Relaxed structures: F-43m VFeSb(100) on Cmce LaOS(201)

6 cells of VFeSb(100) on 2 of LaOS(201), with [010] along [010]; the film is strained by +3.3% and +3.0% in the plane and −1.7% along its normal. The learned potential PET-MAD placed the film on the substrate, for up to three pairs of terminations. DFT then relaxed up to 6 Å on each side of the interface, with the rest of the substrate held and the rest of the film rigid, and the same atoms of each slab alone.

The interface (48 Fe, 36 La, 36 O, 36 S, 48 Sb and 48 V atoms), relaxed in r2SCAN+rVV10:
252
Lattice="5.9275 0 0 0 17.7275 0 0 0 56" pbc="T T F"
S 4.667 0.843 6.523
S 1.704 9.707 6.523
O 1.775 4.88 6.619
O 4.739 13.743 6.619
La 0.291 3.347 7.02
La 3.255 12.211 7.02
S 0.141 0.544 8.047
S 3.104 9.408 8.047
La 2.875 5.381 8.405
La 5.839 14.245 8.405
O 4.566 3.624 8.642
O 1.602 12.488 8.642
O 1.632 3.463 8.907
O 4.596 12.326 8.907
La 3.195 1.593 9.072
La 0.231 10.457 9.072
S 0.786 7.49 9.284
S 3.75 16.353 9.284
S 5.17 6.521 10.358
S 2.207 15.385 10.358
La 0.094 3.405 10.684
La 3.058 12.268 10.684
O 1.579 1.47 10.915
O 4.543 10.333 10.915
O 4.525 1.612 11.003
O 1.561 10.475 11.003
La 2.972 8.54 11.27
La 0.008 17.403 11.27
S 2.227 5.52 11.486
S 5.191 14.384 11.486
S 3.703 4.492 12.596
S 0.739 13.356 12.596
La 2.964 1.43 12.831
La 0 10.293 12.831
O 1.45 8.43 13.147
O 4.413 8.43 13.147
O 1.45 17.293 13.147
O 4.413 17.293 13.147
La 0 6.566 13.463
La 2.964 15.429 13.463
S 0.739 3.503 13.697
S 3.703 12.367 13.697
S 5.188 2.513 14.799
S 2.224 11.377 14.799
La 2.964 8.315 15.034
La 0 17.178 15.034
O 1.514 6.451 15.35
O 4.478 6.451 15.35
O 1.514 15.315 15.35
O 4.478 15.315 15.35
La 2.964 4.587 15.666
La 0 13.451 15.666
S 2.224 1.524 15.9
S 5.188 10.388 15.9
S 3.703 0.535 17.003
S 0.739 9.399 17.003
La 0 6.336 17.237
La 2.964 15.2 17.237
O 1.45 4.472 17.553
O 4.413 4.472 17.553
O 1.45 13.336 17.553
O 4.413 13.336 17.553
La 0 2.608 17.869
La 2.964 11.472 17.869
S 3.703 8.409 18.104
S 0.739 17.273 18.104
S 2.224 7.42 19.206
S 5.188 16.284 19.206
La 2.964 4.357 19.44
La 0 13.221 19.44
O 1.514 2.494 19.756
O 4.478 2.494 19.756
O 1.514 11.357 19.756
O 4.478 11.357 19.756
La 2.964 0.629 20.073
La 0 9.493 20.073
S 5.188 6.431 20.307
S 2.224 15.295 20.307
S 0.695 5.457 21.51
S 3.665 14.292 21.454
La 0.02 2.413 21.677
La 2.969 11.202 21.683
O 1.445 0.553 21.89
O 1.446 9.279 21.911
O 4.426 9.306 21.906
O 4.409 0.552 21.971
La 5.883 16.399 22.209
La 2.97 7.471 22.302
S 0.701 13.301 22.567
S 3.767 4.433 22.681
S 5.074 12.343 23.658
La 2.918 0.597 23.794
S 2.169 3.535 23.764
La 0.013 9.369 23.768
O 1.515 16.383 23.992
O 4.511 7.353 24.249
O 4.391 16.232 24.207
O 1.511 7.304 24.325
La 2.793 14.455 24.39
S 2.675 10.593 24.63
La 5.917 5.534 24.666
S 5.852 1.788 25.012
La 0.03 16.726 25.811
La 3.047 8.146 25.89
O 1.018 14.514 25.943
S 5.481 9.672 26.573
S 2.571 0.479 26.653
O 5.199 4.386 26.816
Fe 0.866 2.021 27.311
Fe 0.765 14.112 27.597
Fe 0.685 8.17 27.739
V 5.483 3.506 28.22
Sb 2.357 3.784 28.545
Sb 5.215 0.562 28.725
Sb 5.034 6.531 28.694
Sb 5.096 12.46 28.65
Sb 2.515 15.551 28.731
V 2.147 0.881 28.795
V 5.401 9.513 28.834
Sb 2.393 9.741 28.771
V 2.059 6.694 28.894
V 2.152 12.657 28.914
V 5.423 15.313 28.892
Fe 3.671 2.148 30.012
Fe 0.79 5.15 30.053
Fe 3.7 8.086 30.229
Fe 0.764 11.114 30.157
Fe 3.752 13.946 30.223
Fe 0.858 16.905 30.184
Sb 5.222 3.618 31.45
V 5.273 0.674 31.537
V 2.255 3.634 31.455
V 5.195 6.594 31.524
V 5.234 12.51 31.537
Sb 2.317 0.695 31.575
Sb 2.241 6.554 31.602
V 2.285 9.527 31.565
Sb 5.247 9.56 31.584
Sb 2.271 12.485 31.626
V 2.286 15.446 31.559
Sb 5.251 15.463 31.609
Fe 0.793 2.154 32.963
Fe 3.757 5.109 32.963
Fe 0.793 8.063 32.963
Fe 3.757 11.018 32.963
Fe 0.793 13.973 32.963
Fe 3.757 16.927 32.963
V 2.275 0.677 34.372
Sb 5.239 0.677 34.372
Sb 2.275 3.632 34.372
V 5.239 3.632 34.372
V 2.275 6.586 34.372
Sb 5.239 6.586 34.372
Sb 2.275 9.541 34.372
V 5.239 9.541 34.372
V 2.275 12.495 34.372
Sb 5.239 12.495 34.372
Sb 2.275 15.45 34.372
V 5.239 15.45 34.372
Fe 3.757 2.154 35.782
Fe 0.793 5.109 35.782
Fe 3.757 8.063 35.782
Fe 0.793 11.018 35.782
Fe 3.757 13.973 35.782
Fe 0.793 16.927 35.782
Sb 2.275 0.677 37.191
V 5.239 0.677 37.191
V 2.275 3.632 37.191
Sb 5.239 3.632 37.191
Sb 2.275 6.586 37.191
V 5.239 6.586 37.191
V 2.275 9.541 37.191
Sb 5.239 9.541 37.191
Sb 2.275 12.495 37.191
V 5.239 12.495 37.191
V 2.275 15.45 37.191
Sb 5.239 15.45 37.191
Fe 0.793 2.154 38.601
Fe 3.757 5.109 38.601
Fe 0.793 8.063 38.601
Fe 3.757 11.018 38.601
Fe 0.793 13.973 38.601
Fe 3.757 16.927 38.601
V 2.275 0.677 40.011
Sb 5.239 0.677 40.011
Sb 2.275 3.632 40.011
V 5.239 3.632 40.011
V 2.275 6.586 40.011
Sb 5.239 6.586 40.011
Sb 2.275 9.541 40.011
V 5.239 9.541 40.011
V 2.275 12.495 40.011
Sb 5.239 12.495 40.011
Sb 2.275 15.45 40.011
V 5.239 15.45 40.011
Fe 3.757 2.154 41.42
Fe 0.793 5.109 41.42
Fe 3.757 8.063 41.42
Fe 0.793 11.018 41.42
Fe 3.757 13.973 41.42
Fe 0.793 16.927 41.42
Sb 2.275 0.677 42.83
V 5.239 0.677 42.83
V 2.275 3.632 42.83
Sb 5.239 3.632 42.83
Sb 2.275 6.586 42.83
V 5.239 6.586 42.83
V 2.275 9.541 42.83
Sb 5.239 9.541 42.83
Sb 2.275 12.495 42.83
V 5.239 12.495 42.83
V 2.275 15.45 42.83
Sb 5.239 15.45 42.83
Fe 0.793 2.154 44.24
Fe 3.757 5.109 44.24
Fe 0.793 8.063 44.24
Fe 3.757 11.018 44.24
Fe 0.793 13.973 44.24
Fe 3.757 16.927 44.24
Sb 5.24 0.674 45.611
Sb 2.277 3.632 45.613
Sb 5.24 6.584 45.611
Sb 2.277 9.541 45.613
Sb 5.24 12.493 45.611
Sb 2.277 15.45 45.613
V 2.276 0.676 45.699
V 5.242 3.629 45.701
V 2.276 6.586 45.699
V 5.242 9.538 45.701
V 2.276 12.495 45.699
V 5.242 15.447 45.701
Fe 3.761 2.154 47.055
Fe 0.795 5.109 47.056
Fe 3.761 8.063 47.055
Fe 0.795 11.018 47.056
Fe 3.761 13.973 47.055
Fe 0.795 16.927 47.056
V 5.018 0.453 48.297
V 2.494 3.844 48.303
V 5.018 6.362 48.297
V 2.494 9.753 48.303
V 5.018 12.272 48.297
V 2.494 15.662 48.303
Sb 2.079 0.879 48.614
Sb 5.44 3.432 48.617
Sb 2.079 6.788 48.614
Sb 5.44 9.341 48.617
Sb 2.079 12.697 48.614
Sb 5.44 15.25 48.617
Fe 3.761 5.109 49.521
Fe 3.761 11.018 49.521
Fe 3.761 16.928 49.521

The strained slab of F-43m VFeSb(100) alone (48 Fe, 48 Sb and 48 V atoms), relaxed in r2SCAN+rVV10:
144
Lattice="5.9275 0 0 0 17.7275 0 0 0 35.84" pbc="T T F"
Fe 0.501 2.416 7.106
Fe 0.528 8.314 7.097
Fe 0.502 14.225 7.102
Sb 5.019 0.51 7.923
Sb 2.41 3.821 7.924
Sb 5.023 6.429 7.921
Sb 2.418 9.741 7.921
Sb 5.018 12.319 7.918
Sb 2.406 15.633 7.922
V 5.358 3.486 8.122
V 5.386 9.39 8.136
V 5.355 15.292 8.124
V 2.088 6.763 8.25
V 2.078 0.837 8.256
V 2.065 12.651 8.256
Fe 3.639 2.117 9.472
Fe 0.794 5.197 9.473
Fe 3.641 8.033 9.468
Fe 0.797 11.098 9.476
Fe 3.643 13.935 9.472
Fe 0.799 17.012 9.471
V 5.193 0.683 10.825
V 2.237 3.646 10.825
V 5.197 6.592 10.822
V 2.235 9.553 10.825
V 5.193 12.502 10.823
V 2.239 15.461 10.824
Sb 5.197 3.641 10.876
Sb 5.194 9.549 10.881
Sb 5.198 15.459 10.877
Sb 2.238 0.681 10.954
Sb 2.242 6.592 10.95
Sb 2.24 12.501 10.953
Fe 0.753 2.161 12.281
Fe 3.717 5.116 12.281
Fe 0.753 8.07 12.281
Fe 3.717 11.025 12.281
Fe 0.753 13.98 12.281
Fe 3.717 16.934 12.281
V 2.235 0.684 13.691
Sb 5.199 0.684 13.691
Sb 2.235 3.639 13.691
V 5.199 3.639 13.691
V 2.235 6.593 13.691
Sb 5.199 6.593 13.691
Sb 2.235 9.548 13.691
V 5.199 9.548 13.691
V 2.235 12.502 13.691
Sb 5.199 12.502 13.691
Sb 2.235 15.457 13.691
V 5.199 15.457 13.691
Fe 3.717 2.161 15.101
Fe 0.753 5.116 15.101
Fe 3.717 8.07 15.101
Fe 0.753 11.025 15.101
Fe 3.717 13.98 15.101
Fe 0.753 16.934 15.101
Sb 2.235 0.684 16.51
V 5.199 0.684 16.51
V 2.235 3.639 16.51
Sb 5.199 3.639 16.51
Sb 2.235 6.593 16.51
V 5.199 6.593 16.51
V 2.235 9.548 16.51
Sb 5.199 9.548 16.51
Sb 2.235 12.502 16.51
V 5.199 12.502 16.51
V 2.235 15.457 16.51
Sb 5.199 15.457 16.51
Fe 0.753 2.161 17.92
Fe 3.717 5.116 17.92
Fe 0.753 8.07 17.92
Fe 3.717 11.025 17.92
Fe 0.753 13.98 17.92
Fe 3.717 16.934 17.92
V 2.235 0.684 19.329
Sb 5.199 0.684 19.329
Sb 2.235 3.639 19.329
V 5.199 3.639 19.329
V 2.235 6.593 19.329
Sb 5.199 6.593 19.329
Sb 2.235 9.548 19.329
V 5.199 9.548 19.329
V 2.235 12.502 19.329
Sb 5.199 12.502 19.329
Sb 2.235 15.457 19.329
V 5.199 15.457 19.329
Fe 3.717 2.161 20.739
Fe 0.753 5.116 20.739
Fe 3.717 8.07 20.739
Fe 0.753 11.025 20.739
Fe 3.717 13.98 20.739
Fe 0.753 16.934 20.739
Sb 2.235 0.684 22.149
V 5.199 0.684 22.149
V 2.235 3.639 22.149
Sb 5.199 3.639 22.149
Sb 2.235 6.593 22.149
V 5.199 6.593 22.149
V 2.235 9.548 22.149
Sb 5.199 9.548 22.149
Sb 2.235 12.502 22.149
V 5.199 12.502 22.149
V 2.235 15.457 22.149
Sb 5.199 15.457 22.149
Fe 0.753 2.161 23.558
Fe 3.717 5.116 23.558
Fe 0.753 8.07 23.558
Fe 3.717 11.025 23.558
Fe 0.753 13.98 23.558
Fe 3.717 16.934 23.558
Sb 5.2 0.681 24.93
Sb 2.237 3.639 24.932
Sb 5.2 6.591 24.93
Sb 2.237 9.548 24.932
Sb 5.2 12.5 24.93
Sb 2.237 15.457 24.932
V 2.236 0.684 25.018
V 5.202 3.636 25.019
V 2.236 6.593 25.018
V 5.202 9.545 25.019
V 2.236 12.502 25.018
V 5.202 15.454 25.019
Fe 3.721 2.161 26.374
Fe 0.755 5.116 26.375
Fe 3.721 8.07 26.374
Fe 0.755 11.025 26.375
Fe 3.721 13.98 26.374
Fe 0.755 16.934 26.375
V 4.978 0.46 27.616
V 2.454 3.851 27.622
V 4.978 6.369 27.616
V 2.454 9.76 27.622
V 4.978 12.279 27.616
V 2.454 15.669 27.622
Sb 2.039 0.886 27.933
Sb 5.4 3.439 27.935
Sb 2.039 6.795 27.933
Sb 5.4 9.348 27.935
Sb 2.039 12.704 27.933
Sb 5.4 15.257 27.935
Fe 3.721 5.116 28.839
Fe 3.721 11.026 28.839
Fe 3.721 16.935 28.839
